Relaxed surfaces of ZrNiSi (Pnma)

Miller indices refer to the conventional cell with roughly a = 6.5 Å, b = 3.8 Å, c = 7.3 Å. A slab's termination, or an adsorbate's site, needn't be the most stable one. Unless it was free, the lattice is the bulk crystal's, which may come from another functional.

A (101) slab (12 Ni, 12 Si and 12 Zr atoms), relaxed in r2SCAN:
36
Lattice="3.7995 0 0 0 9.7165 0 0 0 27.9055" pbc="T T F"
Si 0.95 0.02 7.836
Zr 2.85 1.943 7.809
Zr 0.95 6.849 7.78
Ni 2.85 5.019 8.369
Ni 2.85 8.757 8.421
Si 0.95 3.821 8.454
Ni 0.95 1.652 9.621
Si 2.85 6.84 9.721
Ni 0.95 5.614 10.186
Zr 2.85 3.628 10.626
Zr 0.95 8.614 10.591
Si 2.85 0.895 10.715
Si 0.95 4.474 12.383
Zr 2.85 6.47 12.401
Zr 0.95 1.73 12.523
Ni 2.85 9.449 12.976
Si 0.95 8.175 13.354
Ni 2.85 3.863 13.572
Ni 0.95 5.853 14.334
Si 2.85 1.542 14.551
Ni 0.95 0.268 14.929
Zr 2.85 7.987 15.382
Zr 0.95 3.247 15.504
Si 2.85 5.242 15.522
Si 0.95 8.822 17.19
Zr 2.85 1.103 17.315
Zr 0.95 6.088 17.279
Ni 2.85 4.103 17.72
Si 0.95 2.876 18.185
Ni 2.85 8.065 18.284
Ni 0.95 0.96 19.485
Ni 0.95 4.697 19.536
Si 2.85 5.896 19.452
Zr 2.85 2.868 20.126
Zr 0.95 7.774 20.097
Si 2.85 9.697 20.069

A (210) slab (20 Ni, 20 Si and 20 Zr atoms), relaxed in r2SCAN:
60
Lattice="7.2515 0 0 0 9.9785 0 0 0 26.324" pbc="T T F"
Si 6.384 2.482 7.505
Si 4.493 7.472 7.505
Zr 5.031 4.857 7.766
Zr 5.847 9.846 7.766
Ni 4.159 2.004 8.314
Ni 6.718 6.993 8.314
Ni 0.442 4.223 8.48
Ni 3.183 9.212 8.48
Zr 1.395 1.475 8.755
Si 2.799 3.801 8.834
Zr 2.231 6.464 8.755
Si 0.827 8.791 8.834
Si 4.417 0.441 9.99
Si 6.46 5.43 9.99
Zr 5.883 2.771 10.209
Zr 4.994 7.76 10.209
Ni 4.07 4.845 10.603
Ni 6.807 9.834 10.603
Ni 3.153 2.239 10.795
Ni 0.472 7.228 10.795
Zr 1.388 4.318 11.229
Zr 2.238 9.307 11.229
Si 0.81 1.658 11.422
Si 2.815 6.648 11.422
Si 4.415 3.326 12.434
Si 6.462 8.315 12.434
Zr 4.988 0.664 12.622
Zr 5.89 5.653 12.622
Ni 6.806 2.755 13.077
Ni 4.072 7.744 13.077
Ni 0.446 0.139 13.247
Ni 3.18 5.128 13.247
Zr 2.264 2.23 13.702
Zr 1.362 7.219 13.702
Si 0.789 4.557 13.89
Si 2.836 9.546 13.89
Si 6.441 1.235 14.902
Si 4.436 6.224 14.902
Zr 5.014 3.565 15.095
Zr 5.863 8.554 15.095
Ni 4.098 0.655 15.529
Ni 6.779 5.644 15.529
Ni 0.444 3.038 15.721
Ni 3.181 8.027 15.721
Zr 1.368 0.123 16.116
Zr 2.258 5.112 16.116
Si 2.834 2.453 16.334
Si 0.791 7.442 16.334
Si 6.424 4.081 17.49
Si 4.453 9.071 17.49
Zr 5.857 1.419 17.569
Zr 5.021 6.408 17.569
Ni 4.068 3.66 17.844
Ni 6.809 8.649 17.844
Ni 3.093 0.889 18.01
Ni 0.533 5.879 18.01
Zr 1.405 3.026 18.558
Zr 2.221 8.015 18.558
Si 0.867 0.411 18.819
Si 2.758 5.4 18.819

A (201) slab (16 Ni, 16 Si and 16 Zr atoms), relaxed in r2SCAN:
48
Lattice="3.7995 0 0 0 15.8797 0 0 0 25.87" pbc="T T F"
Si 0.95 14.618 7.534
Zr 0.95 1.824 7.711
Ni 2.85 15.806 7.792
Zr 0.95 9.115 8.061
Ni 0.95 12.207 8.089
Si 0.95 4.583 8.62
Si 2.85 10.902 8.586
Ni 2.85 3.522 8.999
Zr 2.85 6.519 9.008
Zr 2.85 13.661 9.307
Si 2.85 1.263 9.568
Ni 0.95 15.784 9.649
Si 0.95 7.909 10.444
Ni 2.85 9.247 10.456
Zr 0.95 11.288 10.613
Ni 0.95 5.57 10.797
Zr 0.95 2.631 10.929
Si 0.95 13.983 11.313
Si 2.85 4.519 11.551
Zr 2.85 0 11.954
Ni 2.85 13.033 12.239
Zr 2.85 7.164 12.328
Ni 0.95 9.21 12.477
Si 2.85 10.543 12.489
Si 0.95 1.347 13.381
Ni 2.85 2.681 13.393
Zr 0.95 4.727 13.542
Ni 0.95 14.738 13.631
Zr 0.95 11.891 13.916
Si 0.95 7.372 14.319
Si 2.85 13.788 14.557
Zr 2.85 9.259 14.941
Ni 2.85 6.321 15.073
Zr 2.85 0.602 15.257
Ni 0.95 2.644 15.414
Si 2.85 3.982 15.426
Ni 2.85 11.987 16.221
Si 0.95 10.627 16.302
Zr 0.95 14.11 16.563
Zr 0.95 5.372 16.862
Ni 0.95 8.369 16.871
Si 0.95 0.989 17.284
Si 2.85 7.308 17.25
Zr 2.85 2.776 17.81
Ni 2.85 15.563 17.781
Ni 0.95 11.964 18.078
Zr 2.85 10.067 18.159
Si 2.85 13.152 18.336

A (112) slab (20 Ni, 20 Si and 20 Zr atoms), relaxed in r2SCAN:
60
Lattice="7.5008 0 0 -3.6517 9.773 0 0 0 26.0202" pbc="T T F"
Si 4.143 7.112 7.594
Si 1.218 9.724 7.652
Ni 6.232 1.79 7.82
Zr -1.32 8.824 7.858
Zr 0.619 3.923 7.954
Ni 3.578 5.017 8.275
Ni -1.34 6.103 8.32
Zr 1.474 7.083 8.447
Zr 3.44 2.143 8.526
Si 0.886 1.298 8.564
Si 5.543 3.899 8.62
Ni 3.295 9.146 8.686
Ni 0.748 9.39 9.949
Si 2.1 4.908 9.972
Si -0.649 7.551 10.12
Zr 6.237 1.723 10.308
Zr 4.24 6.665 10.305
Ni 1.617 2.711 10.552
Ni 4.178 3.858 10.6
Zr -0.487 4.866 10.827
Zr -2.149 9.709 10.902
Si 2.787 8.85 11.011
Si 3.652 1.656 11.204
Ni 1.381 6.982 11.212
Si 0.183 2.744 12.41
Ni -1.169 7.17 12.35
Si 4.907 5.331 12.554
Zr 2.331 4.445 12.684
Zr 0.663 9.278 12.736
Ni 7.209 0.525 12.982
Ni 2.216 1.671 13.039
Zr 5.11 2.692 13.285
Zr 3.443 7.524 13.336
Si 0.867 6.638 13.466
Si -1.91 9.225 13.61
Ni -0.558 4.799 13.67
Si 5.773 0.54 14.816
Ni 4.393 4.987 14.808
Si 2.987 3.12 15.009
Zr 0.422 2.26 15.119
Zr -1.24 7.103 15.193
Ni 1.596 8.111 15.42
Ni -3.345 9.259 15.468
Zr 3.188 0.473 15.712
Zr 1.534 5.304 15.715
Si -1.078 4.418 15.9
Si 3.674 7.062 16.048
Ni 5.026 2.579 16.071
Ni 2.478 2.823 17.334
Si 0.231 8.07 17.4
Zr 5.985 0.053 17.494
Si 1.038 0.898 17.457
Zr 4.3 4.886 17.573
Ni -0.387 5.866 17.701
Ni 2.196 6.952 17.745
Zr -2.346 8.046 18.066
Ni 3.194 0.407 18.2
Zr -0.408 3.145 18.163
Si 4.556 2.246 18.368
Si 1.631 4.857 18.426
